Relaxed structures from a DFT study of these cases:
- interstitial P in NiSi2 (Fm-3m)
- P on Ni's site in NiSi2 (Fm-3m)
- P on Si's site in NiSi2 (Fm-3m)

They can include metastable forms and reference structures, such as a clean host or a free molecule. Learned potentials proposed many of the starting structures, and made any amorphous part.

A periodic cell (Ni64PSi128), relaxed in r2SCAN:
193
Lattice="0 10.7726 10.7726 10.7726 0 10.7726 10.7726 10.7726 0" pbc="T T T"
Si 4.133 4.14 1.391
Si 6.726 6.737 1.377
Si 9.297 9.337 1.441
Si 1.728 1.66 1.698
Ni 5.418 2.709 2.713
Ni 2.722 5.43 2.737
Ni 8.076 5.391 2.709
Ni 5.38 8.079 2.722
Ni 10.746 8.056 2.729
Ni 7.996 10.739 2.782
Ni 10.772 13.507 2.817
Si 4.052 1.357 4.047
Si 12.105 9.422 4.028
Si 4.05 4.044 4.056
Si 6.74 4.047 4.059
Si 1.361 4.084 4.085
Si 4.047 6.748 4.077
Si 6.731 6.731 4.058
Si 9.413 6.729 4.059
Si 6.698 9.405 4.097
Si 9.407 9.414 4.069
Si 9.412 12.105 4.055
Si 12.113 12.104 4.117
Ni 8.077 2.694 5.383
Ni 5.392 5.387 5.407
Ni 10.769 5.406 5.372
Ni 2.693 8.086 5.408
Ni 8.071 8.064 5.416
Ni 5.372 10.771 5.414
Ni 10.765 10.756 5.405
Ni 8.077 13.467 5.389
Ni 13.472 13.471 5.403
Si 6.702 1.352 6.701
Si 4.037 4.046 6.746
Si 6.74 4.033 6.743
Si 9.417 4.059 6.71
Si 1.341 6.736 6.738
Si 4.041 6.735 6.746
Si 9.426 6.72 6.746
Si 12.122 6.747 6.71
Si 4.047 9.412 6.748
Si 6.728 9.422 6.749
Si 9.425 9.413 6.749
Si 12.121 9.414 6.731
Si 14.807 9.429 6.713
Si 6.742 12.118 6.731
Si 9.423 12.121 6.736
Si 14.816 12.116 6.73
Si 9.426 14.817 6.727
Si 12.118 14.826 6.738
Si 6.736 6.72 6.76
Si 12.118 12.121 6.75
Ni 2.687 5.399 8.086
Ni 8.084 5.37 8.095
Ni 5.393 8.069 8.093
Ni 10.779 8.065 8.084
Ni 2.718 10.741 8.062
Ni 8.082 10.768 8.084
Ni 13.47 10.767 8.076
Ni 10.773 13.476 8.081
Ni 16.151 13.466 8.075
Si 9.31 1.299 9.354
Si 6.727 4.033 9.429
Si 9.448 3.988 9.439
Si 12.165 4.105 9.39
Si 4.041 6.731 9.435
Si 6.739 6.719 9.432
Si 9.435 6.709 9.432
Si 12.134 6.733 9.419
Si 14.829 6.75 9.416
Si 1.294 9.431 9.445
Si 4.04 9.423 9.437
Si 6.741 9.413 9.431
Si 9.431 9.415 9.428
Si 12.123 9.421 9.426
Si 14.812 9.419 9.42
Si 17.484 9.408 9.41
Si 4.136 12.14 9.428
Si 6.76 12.13 9.423
Si 9.431 12.123 9.428
Si 12.122 12.122 9.426
Si 14.813 12.117 9.426
Si 17.484 12.099 9.403
Si 6.745 14.836 9.424
Si 9.431 14.829 9.424
Si 12.117 14.828 9.432
Si 14.813 14.818 9.425
Si 9.407 17.506 9.419
Si 12.112 17.543 9.42
P 11.224 1.697 10.773
Ni 10.793 5.383 10.773
Ni 16.206 5.446 10.773
Ni 18.788 8.031 10.773
Ni 2.708 8.068 10.773
Ni 8.088 8.065 10.773
Ni 13.474 8.072 10.773
Ni 21.24 10.487 10.773
Ni 5.417 10.768 10.773
Ni 10.775 10.771 10.773
Ni 16.162 10.76 10.773
Ni 18.785 13.446 10.773
Ni 8.086 13.486 10.773
Ni 13.469 13.47 10.773
Ni 2.926 13.643 10.773
Ni 10.772 16.19 10.773
Ni 16.158 16.157 10.773
Si 9.448 3.988 12.107
Si 6.739 6.719 12.113
Si 9.435 6.709 12.114
Si 12.134 6.733 12.127
Si 14.829 6.75 12.13
Si 4.04 9.423 12.108
Si 6.741 9.413 12.115
Si 9.431 9.415 12.117
Si 12.123 9.421 12.119
Si 14.812 9.419 12.126
Si 17.484 9.408 12.135
Si 4.136 12.14 12.117
Si 6.76 12.13 12.123
Si 9.431 12.123 12.118
Si 12.122 12.122 12.119
Si 14.813 12.117 12.119
Si 17.484 12.099 12.142
Si 6.745 14.836 12.121
Si 9.431 14.829 12.122
Si 12.117 14.828 12.113
Si 14.813 14.818 12.12
Si 17.499 14.805 12.116
Si 9.407 17.506 12.126
Si 12.112 17.543 12.125
Si 14.814 17.504 12.11
Si 12.066 20.204 12.101
Si 12.165 4.105 12.155
Si 20.082 12.072 12.191
Ni 8.084 5.37 13.45
Ni 5.393 8.069 13.452
Ni 10.779 8.065 13.462
Ni 8.082 10.768 13.462
Ni 13.47 10.767 13.469
Ni 10.773 13.476 13.465
Ni 16.151 13.466 13.47
Ni 13.46 16.172 13.459
Ni 13.49 21.513 13.483
Si 9.426 6.72 14.799
Si 12.122 6.747 14.835
Si 6.728 9.422 14.797
Si 9.425 9.413 14.796
Si 12.121 9.414 14.814
Si 14.807 9.429 14.832
Si 6.742 12.118 14.814
Si 9.423 12.121 14.809
Si 12.118 12.121 14.795
Si 14.816 12.116 14.815
Si 17.474 12.124 14.845
Si 9.426 14.817 14.818
Si 12.118 14.826 14.808
Si 14.81 14.818 14.8
Si 17.512 14.806 14.802
Si 20.189 14.831 14.835
Si 12.114 17.509 14.808
Si 14.814 17.508 14.799
Si 17.509 17.492 14.785
Si 14.82 20.184 14.797
Ni 8.071 8.064 16.13
Ni 5.372 10.771 16.131
Ni 10.765 10.756 16.14
Ni 13.472 13.471 16.143
Ni 16.165 16.159 16.138
Ni 13.466 18.859 16.137
Ni 10.769 5.406 16.174
Si 12.113 12.104 17.428
Si 17.47 20.178 17.448
Si 9.407 9.414 17.476
Si 12.105 9.422 17.517
Si 9.412 12.105 17.49
Si 14.825 12.13 17.499
Si 14.822 14.816 17.49
Si 17.513 14.82 17.486
Si 12.133 14.857 17.46
Si 14.82 17.521 17.468
Si 17.504 17.504 17.487
Si 20.186 17.501 17.486
Ni 10.772 13.507 18.729
Ni 16.191 13.482 18.832
Ni 13.495 16.202 18.808
Ni 18.848 16.163 18.836
Ni 21.518 18.828 18.816
Ni 16.153 18.852 18.824
Ni 18.769 21.512 18.763
Si 12.501 12.433 19.848
Si 20.07 20.11 20.105
Si 14.906 14.912 20.154
Si 17.499 17.51 20.168

A periodic cell (Ni64PSi128), relaxed in r2SCAN:
193
Lattice="0 10.7726 10.7726 10.7726 0 10.7726 10.7726 10.7726 0" pbc="T T T"
Ni 0.011 0.014 0.011
Si 4.104 4.044 1.165
Si 6.746 6.742 1.341
Si 9.436 9.437 1.35
Si 1.369 1.387 1.369
Ni 10.776 8.088 2.696
Ni 8.076 10.767 2.69
P 3.075 3.527 3.075
Si 6.848 4.05 4.03
Si 4.016 6.715 4.016
Si 9.429 6.748 4.04
Si 6.741 6.751 4.031
Si 6.733 9.427 4.032
Si 9.424 9.431 4.037
Si 12.116 9.436 4.046
Si 9.412 12.111 4.039
Si 12.107 12.117 4.045
Si 4.084 1.24 4.084
Si 1.165 4.044 4.104
Si 4.555 3.663 4.555
Ni 10.771 5.392 5.388
Ni 5.433 5.467 5.433
Ni 8.082 8.094 5.384
Ni 13.466 8.084 5.39
Ni 5.379 10.76 5.379
Ni 10.754 10.765 5.392
Ni 13.457 13.368 5.542
Si 6.739 1.343 6.739
Si 9.427 4.044 6.736
Si 1.341 6.742 6.746
Si 9.418 6.739 6.725
Si 12.115 6.741 6.727
Si 4.031 6.751 6.741
Si 6.748 6.768 6.748
Si 4.032 9.427 6.733
Si 6.731 9.431 6.731
Si 9.417 9.434 6.727
Si 12.114 9.426 6.731
Si 6.726 12.115 6.726
Si 9.423 12.123 6.733
Si 9.417 14.805 6.745
Si 4.03 4.05 6.848
Si 6.754 4.036 6.754
Si 14.816 9.403 6.756
Si 14.838 12.046 6.795
Si 12.097 12.072 6.778
Si 12.117 14.813 6.757
Ni 8.089 -0.001 8.089
Ni 8.07 5.394 8.07
Ni 13.46 5.397 8.073
Ni 5.384 8.094 8.082
Ni 10.758 8.091 8.064
Ni 13.462 10.732 8.11
Ni 2.69 10.767 8.076
Ni 8.075 10.778 8.075
Ni 10.766 13.462 8.09
Ni 16.168 13.456 8.106
Ni 8.086 16.156 8.086
Ni 13.456 16.178 8.107
Ni 10.773 18.864 8.096
Si 9.432 1.348 9.432
Si 6.736 4.044 9.427
Si 9.396 4.033 9.396
Si 12.088 4.056 9.4
Si 4.04 6.748 9.429
Si 6.725 6.739 9.418
Si 12.102 6.747 9.403
Si 14.81 6.741 9.424
Si 9.387 6.761 9.387
Si 1.35 9.437 9.436
Si 4.037 9.431 9.424
Si 6.727 9.434 9.417
Si 9.418 9.432 9.418
Si 12.103 9.422 9.422
Si 14.82 9.414 9.431
Si 17.513 9.425 9.43
Si 4.039 12.111 9.412
Si 6.733 12.123 9.423
Si 9.422 12.119 9.422
Si 12.118 12.11 9.426
Si 14.811 12.1 9.435
Si 17.509 12.11 9.433
Si 6.745 14.805 9.417
Si 9.431 14.812 9.431
Si 12.116 14.808 9.434
Si 9.431 17.507 9.431
Si 12.117 17.519 9.439
Si 14.811 14.809 9.455
Ni 10.689 5.42 10.689
Ni 13.454 8.096 10.744
Ni 5.388 5.392 10.771
Ni 2.696 8.088 10.776
Ni 8.064 8.091 10.758
Ni 5.392 10.765 10.754
Ni 10.765 10.771 10.765
Ni 16.161 10.762 10.774
Ni 8.09 13.462 10.766
Ni 13.465 13.453 10.776
Ni 18.844 13.462 10.764
Ni 10.776 16.163 10.776
Ni 8.096 18.864 10.773
Si 12.015 4.08 12.015
Si 12.029 6.787 12.029
Si 9.4 4.056 12.088
Si 6.727 6.741 12.115
Si 9.403 6.747 12.102
Si 14.823 6.764 12.086
Si 4.046 9.436 12.116
Si 6.731 9.426 12.114
Si 9.422 9.422 12.103
Si 12.11 9.425 12.11
Si 14.811 9.413 12.111
Si 17.514 9.428 12.117
Si 4.045 12.117 12.107
Si 6.778 12.072 12.097
Si 9.426 12.11 12.118
Si 12.12 12.106 12.12
Si 14.812 12.105 12.123
Si 17.507 12.114 12.117
Si 20.188 12.117 12.114
Si 6.757 14.813 12.117
Si 9.434 14.808 12.116
Si 12.12 14.809 12.12
Si 14.812 14.811 12.122
Si 17.503 14.812 12.115
Si 9.439 17.519 12.117
Si 12.122 17.514 12.122
Si 14.813 17.513 12.12
Si 12.124 20.21 12.124
Ni 13.336 5.584 13.336
Ni 8.073 5.397 13.46
Ni 5.39 8.084 13.466
Ni 10.744 8.096 13.454
Ni 16.178 8.092 13.45
Ni 8.11 10.732 13.462
Ni 13.466 10.748 13.466
Ni 5.542 13.368 13.457
Ni 10.776 13.453 13.465
Ni 16.16 13.46 13.463
Ni 21.468 13.474 13.451
Ni 8.107 16.178 13.456
Ni 13.466 16.162 13.466
Ni 13.47 21.52 13.47
Si 9.424 6.741 14.81
Si 12.086 6.764 14.823
Si 6.756 9.403 14.816
Si 9.431 9.414 14.82
Si 12.111 9.413 14.811
Si 14.811 9.389 14.811
Si 6.795 12.046 14.838
Si 9.435 12.1 14.811
Si 12.123 12.105 14.812
Si 14.809 12.107 14.809
Si 17.504 12.111 14.811
Si 9.455 14.809 14.811
Si 12.122 14.811 14.812
Si 14.813 14.809 14.813
Si 17.497 14.813 14.81
Si 20.15 14.825 14.817
Si 12.12 17.513 14.813
Si 14.813 17.507 14.813
Si 17.508 17.511 14.814
Si 14.823 20.182 14.823
Ni 13.45 8.092 16.178
Ni 10.774 10.762 16.161
Ni 8.106 13.456 16.168
Ni 13.463 13.46 16.16
Ni 18.841 13.463 16.161
Ni 16.161 16.164 16.161
Ni 21.508 16.185 16.199
Ni 18.865 18.84 16.171
Ni 16.2 21.478 16.2
Si 9.43 9.425 17.513
Si 12.117 9.428 17.514
Si 9.433 12.11 17.509
Si 12.117 12.114 17.507
Si 14.811 12.111 17.504
Si 12.115 14.812 17.503
Si 14.81 14.813 17.497
Si 17.507 14.814 17.507
Si 14.814 17.511 17.508
Si 17.512 17.499 17.512
Si 20.194 17.517 17.533
Si 17.531 20.172 17.531
Ni 10.764 13.462 18.844
Ni 16.161 13.463 18.841
Ni 16.171 18.84 18.865
Si 12.114 12.117 20.188
Si 14.817 14.825 20.15
Si 17.533 17.517 20.194
Si 20.211 20.212 20.211
Ni 13.451 13.474 21.468
Ni 16.199 16.185 21.508

A periodic cell (Ni63PSi128), relaxed in r2SCAN:
192
Lattice="0 10.7726 10.7726 10.7726 0 10.7726 10.7726 10.7726 0" pbc="T T T"
P 0 0 0
Ni 2.712 2.712 0
Ni 5.386 5.386 0
Ni 8.06 8.06 0
Si 1.408 1.408 1.408
Si 4.047 4.047 1.351
Si 6.726 6.726 1.351
Si 9.365 9.365 1.408
Ni 2.712 0 2.712
Ni 0 2.712 2.712
Ni 5.39 2.696 2.696
Ni 2.696 5.39 2.696
Ni 8.076 5.383 2.696
Ni 5.383 8.076 2.696
Ni 10.773 8.06 2.712
Ni 8.06 10.773 2.712
Si 4.047 1.351 4.047
Si 1.351 4.047 4.047
Si 4.041 4.041 4.041
Si 6.732 4.041 4.041
Si 4.041 6.732 4.041
Si 6.732 6.732 4.041
Si 9.422 6.726 4.047
Si 6.726 9.422 4.047
Si 9.423 9.423 4.056
Si 12.122 9.423 4.056
Si 9.423 12.122 4.056
Si 12.122 12.122 4.056
Ni 5.386 0 5.386
Ni 2.696 2.696 5.39
Ni 8.076 2.696 5.383
Ni 0 5.386 5.386
Ni 5.386 5.386 5.386
Ni 10.773 5.386 5.386
Ni 2.696 8.076 5.383
Ni 8.076 8.076 5.39
Ni 5.386 10.773 5.386
Ni 10.773 10.773 5.394
Si 6.726 1.351 6.726
Si 4.041 4.041 6.732
Si 6.732 4.041 6.732
Si 9.422 4.047 6.726
Si 1.351 6.726 6.726
Si 4.041 6.732 6.732
Si 6.732 6.732 6.732
Si 9.425 6.731 6.731
Si 12.12 6.731 6.731
Si 4.047 9.422 6.726
Si 6.731 9.425 6.731
Si 9.423 9.423 6.734
Si 12.122 9.423 6.734
Si 14.814 9.425 6.731
Si 6.731 12.12 6.731
Si 9.423 12.122 6.734
Si 12.122 12.122 6.734
Si 14.814 12.12 6.731
Si 9.425 14.814 6.731
Si 12.12 14.814 6.731
Ni 8.06 0 8.06
Ni 5.383 2.696 8.076
Ni 10.773 2.712 8.06
Ni 2.696 5.383 8.076
Ni 8.076 5.39 8.076
Ni 0 8.06 8.06
Ni 5.39 8.076 8.076
Ni 10.773 8.076 8.076
Ni 2.712 10.773 8.06
Ni 8.076 10.773 8.076
Ni 13.469 10.773 8.076
Ni 10.773 13.469 8.076
Si 9.365 1.408 9.365
Si 6.726 4.047 9.422
Si 9.423 4.056 9.423
Si 12.122 4.056 9.423
Si 4.047 6.726 9.422
Si 6.731 6.731 9.425
Si 9.423 6.734 9.423
Si 12.122 6.734 9.423
Si 14.814 6.731 9.425
Si 1.408 9.365 9.365
Si 4.056 9.423 9.423
Si 6.734 9.423 9.423
Si 9.425 9.425 9.425
Si 12.12 9.425 9.425
Si 14.811 9.423 9.423
Si 17.489 9.423 9.423
Si 4.056 12.122 9.423
Si 6.734 12.122 9.423
Si 9.425 12.12 9.425
Si 12.12 12.12 9.425
Si 14.811 12.122 9.423
Si 17.489 12.122 9.423
Si 6.731 14.814 9.425
Si 9.423 14.811 9.423
Si 12.122 14.811 9.423
Si 14.814 14.814 9.425
Si 9.423 17.489 9.423
Si 12.122 17.489 9.423
Ni 8.06 2.712 10.773
Ni 5.386 5.386 10.773
Ni 10.773 5.394 10.773
Ni 2.712 8.06 10.773
Ni 8.076 8.076 10.773
Ni 13.469 8.076 10.773
Ni 5.394 10.773 10.773
Ni 10.773 10.773 10.773
Ni 16.151 10.773 10.773
Ni 8.076 13.469 10.773
Ni 13.469 13.469 10.773
Ni 10.773 16.151 10.773
Si 9.423 4.056 12.122
Si 12.122 4.056 12.122
Si 6.731 6.731 12.12
Si 9.423 6.734 12.122
Si 12.122 6.734 12.122
Si 14.814 6.731 12.12
Si 4.056 9.423 12.122
Si 6.734 9.423 12.122
Si 9.425 9.425 12.12
Si 12.12 9.425 12.12
Si 14.811 9.423 12.122
Si 17.489 9.423 12.122
Si 4.056 12.122 12.122
Si 6.734 12.122 12.122
Si 9.425 12.12 12.12
Si 12.12 12.12 12.12
Si 14.811 12.122 12.122
Si 17.489 12.122 12.122
Si 6.731 14.814 12.12
Si 9.423 14.811 12.122
Si 12.122 14.811 12.122
Si 14.814 14.814 12.12
Si 17.498 14.82 12.124
Si 9.423 17.489 12.122
Si 12.122 17.489 12.122
Si 14.82 17.498 12.124
Si 20.138 12.18 12.18
Si 12.18 20.138 12.18
Ni 10.773 8.076 13.469
Ni 8.076 10.773 13.469
Ni 13.469 10.773 13.469
Ni 10.773 13.469 13.469
Ni 16.156 13.469 13.469
Ni 13.469 16.156 13.469
Ni 18.849 16.162 13.469
Ni 16.162 18.849 13.469
Si 9.425 6.731 14.814
Si 12.12 6.731 14.814
Si 6.731 9.425 14.814
Si 9.423 9.423 14.811
Si 12.122 9.423 14.811
Si 14.814 9.425 14.814
Si 6.731 12.12 14.814
Si 9.423 12.122 14.811
Si 12.122 12.122 14.811
Si 14.814 12.12 14.814
Si 17.498 12.124 14.82
Si 9.425 14.814 14.814
Si 12.12 14.814 14.814
Si 14.813 14.813 14.813
Si 17.504 14.814 14.814
Si 20.194 14.82 14.82
Si 12.124 17.498 14.82
Si 14.814 17.504 14.814
Si 17.504 17.504 14.813
Si 14.82 20.194 14.82
Ni 10.773 10.773 16.151
Ni 13.469 13.469 16.156
Ni 18.849 13.469 16.162
Ni 16.159 16.159 16.159
Ni 13.469 18.849 16.162
Ni 18.849 18.849 16.156
Si 9.423 9.423 17.489
Si 12.122 9.423 17.489
Si 9.423 12.122 17.489
Si 12.122 12.122 17.489
Si 14.82 12.124 17.498
Si 12.124 14.82 17.498
Si 14.814 14.814 17.504
Si 17.504 14.813 17.504
Si 14.813 17.504 17.504
Si 17.504 17.504 17.504
Si 20.194 17.498 17.498
Si 17.498 20.194 17.498
Ni 16.162 13.469 18.849
Ni 13.469 16.162 18.849
Ni 18.849 16.156 18.849
Ni 16.156 18.849 18.849
Si 12.18 12.18 20.138
Si 20.138 20.138 20.138
Si 14.82 14.82 20.194
Si 17.498 17.498 20.194

A periodic cell (Ni64PSi127), relaxed in r2SCAN:
192
Lattice="0 10.7726 10.7726 10.7726 0 10.7726 10.7726 10.7726 0" pbc="T T T"
Ni 5.386 5.386 0
Ni 8.08 8.08 0
P 1.347 1.347 1.347
Si 4.038 4.038 1.35
Si 6.733 6.733 1.346
Si 9.428 9.428 1.35
Ni 5.396 2.7 2.7
Ni 2.7 5.396 2.7
Ni 8.079 5.387 2.694
Ni 5.387 8.079 2.694
Ni 10.766 8.07 2.7
Ni 8.07 10.766 2.7
Si 4.038 1.35 4.038
Si 1.35 4.038 4.038
Si 4.042 4.042 4.042
Si 6.735 4.042 4.042
Si 4.042 6.735 4.042
Si 6.733 6.733 4.04
Si 9.424 6.731 4.042
Si 6.731 9.424 4.042
Si 9.424 9.424 4.042
Si 12.116 9.428 4.038
Si 9.428 12.116 4.038
Si 12.119 12.119 4.076
Ni 5.386 0 5.386
Ni 2.7 2.7 5.396
Ni 8.079 2.694 5.387
Ni 0 5.386 5.386
Ni 5.388 5.388 5.388
Ni 10.772 5.387 5.387
Ni 2.694 8.079 5.387
Ni 8.078 8.078 5.388
Ni 13.466 8.08 5.386
Ni 5.387 10.772 5.387
Ni 10.766 10.766 5.396
Ni 8.08 13.466 5.386
Si 6.733 1.346 6.733
Si 4.042 4.042 6.735
Si 6.733 4.04 6.733
Si 9.424 4.042 6.731
Si 1.346 6.733 6.733
Si 4.04 6.733 6.733
Si 6.733 6.733 6.733
Si 9.426 6.733 6.733
Si 12.12 6.733 6.733
Si 4.042 9.424 6.731
Si 6.733 9.426 6.733
Si 9.424 9.424 6.735
Si 12.119 9.424 6.734
Si 14.812 9.426 6.732
Si 6.733 12.12 6.733
Si 9.424 12.119 6.734
Si 12.119 12.119 6.734
Si 14.815 12.12 6.734
Si 9.426 14.812 6.732
Si 12.12 14.815 6.734
Ni 8.08 0 8.08
Ni 5.387 2.694 8.079
Ni 10.766 2.7 8.07
Ni 2.694 5.387 8.079
Ni 8.078 5.388 8.078
Ni 13.466 5.386 8.08
Ni 0 8.08 8.08
Ni 5.388 8.078 8.078
Ni 10.772 8.079 8.079
Ni 16.159 8.079 8.079
Ni 2.7 10.766 8.07
Ni 8.079 10.772 8.079
Ni 13.466 10.773 8.078
Ni 5.386 13.466 8.08
Ni 10.773 13.466 8.078
Ni 8.079 16.159 8.079
Si 9.428 1.35 9.428
Si 6.731 4.042 9.424
Si 9.424 4.042 9.424
Si 12.116 4.038 9.428
Si 4.042 6.731 9.424
Si 6.733 6.733 9.426
Si 9.424 6.735 9.424
Si 12.119 6.734 9.424
Si 14.812 6.732 9.426
Si 1.35 9.428 9.428
Si 4.042 9.424 9.424
Si 6.735 9.424 9.424
Si 9.426 9.426 9.426
Si 12.119 9.425 9.425
Si 14.813 9.426 9.426
Si 17.507 9.426 9.426
Si 4.038 12.116 9.428
Si 6.734 12.119 9.424
Si 9.425 12.119 9.425
Si 12.119 12.119 9.426
Si 14.813 12.119 9.425
Si 17.504 12.12 9.424
Si 6.732 14.812 9.426
Si 9.426 14.813 9.426
Si 12.119 14.813 9.425
Si 14.813 14.813 9.426
Si 9.426 17.507 9.426
Si 12.12 17.504 9.424
Ni 8.07 2.7 10.766
Ni 5.387 5.387 10.772
Ni 10.766 5.396 10.766
Ni 2.7 8.07 10.766
Ni 8.079 8.079 10.772
Ni 13.466 8.078 10.773
Ni 5.396 10.766 10.766
Ni 10.773 10.773 10.773
Ni 16.16 10.773 10.773
Ni 8.078 13.466 10.773
Ni 13.466 13.466 10.773
Ni 10.773 16.16 10.773
Si 9.428 4.038 12.116
Si 12.119 4.076 12.119
Si 6.733 6.733 12.12
Si 9.424 6.734 12.119
Si 12.119 6.734 12.119
Si 14.815 6.734 12.12
Si 4.038 9.428 12.116
Si 6.734 9.424 12.119
Si 9.425 9.425 12.119
Si 12.119 9.426 12.119
Si 14.813 9.425 12.119
Si 17.504 9.424 12.12
Si 4.076 12.119 12.119
Si 6.734 12.119 12.119
Si 9.426 12.119 12.119
Si 12.119 12.119 12.119
Si 14.813 12.119 12.119
Si 17.504 12.119 12.119
Si 20.163 12.119 12.119
Si 6.734 14.815 12.12
Si 9.425 14.813 12.119
Si 12.119 14.813 12.119
Si 14.813 14.813 12.119
Si 17.504 14.815 12.119
Si 9.424 17.504 12.12
Si 12.119 17.504 12.119
Si 14.815 17.504 12.119
Si 12.119 20.163 12.119
Ni 8.08 5.386 13.466
Ni 5.386 8.08 13.466
Ni 10.773 8.078 13.466
Ni 8.078 10.773 13.466
Ni 13.466 10.773 13.466
Ni 10.773 13.466 13.466
Ni 16.16 13.466 13.466
Ni 21.539 13.472 13.472
Ni 13.466 16.16 13.466
Ni 13.472 21.539 13.472
Si 9.426 6.732 14.812
Si 12.12 6.734 14.815
Si 6.732 9.426 14.812
Si 9.426 9.426 14.813
Si 12.119 9.425 14.813
Si 14.813 9.426 14.813
Si 6.734 12.12 14.815
Si 9.425 12.119 14.813
Si 12.119 12.119 14.813
Si 14.813 12.119 14.813
Si 17.504 12.119 14.815
Si 9.426 14.813 14.813
Si 12.119 14.813 14.813
Si 14.813 14.813 14.813
Si 17.507 14.812 14.812
Si 20.2 14.811 14.811
Si 12.119 17.504 14.815
Si 14.812 17.507 14.812
Si 17.506 17.506 14.812
Si 14.811 20.2 14.811
Ni 8.079 8.079 16.159
Ni 10.773 10.773 16.16
Ni 13.466 13.466 16.16
Ni 16.159 16.159 16.159
Si 9.426 9.426 17.507
Si 12.12 9.424 17.504
Si 9.424 12.12 17.504
Si 12.119 12.119 17.504
Si 14.815 12.119 17.504
Si 12.119 14.815 17.504
Si 14.812 14.812 17.507
Si 17.506 14.812 17.506
Si 14.812 17.506 17.506
Si 17.506 17.506 17.506
Si 20.199 17.506 17.506
Si 17.506 20.199 17.506
Si 12.119 12.119 20.163
Si 14.811 14.811 20.2
Si 17.506 17.506 20.199
Si 20.2 20.2 20.2
Ni 13.472 13.472 21.539
Ni 21.539 21.539 21.539
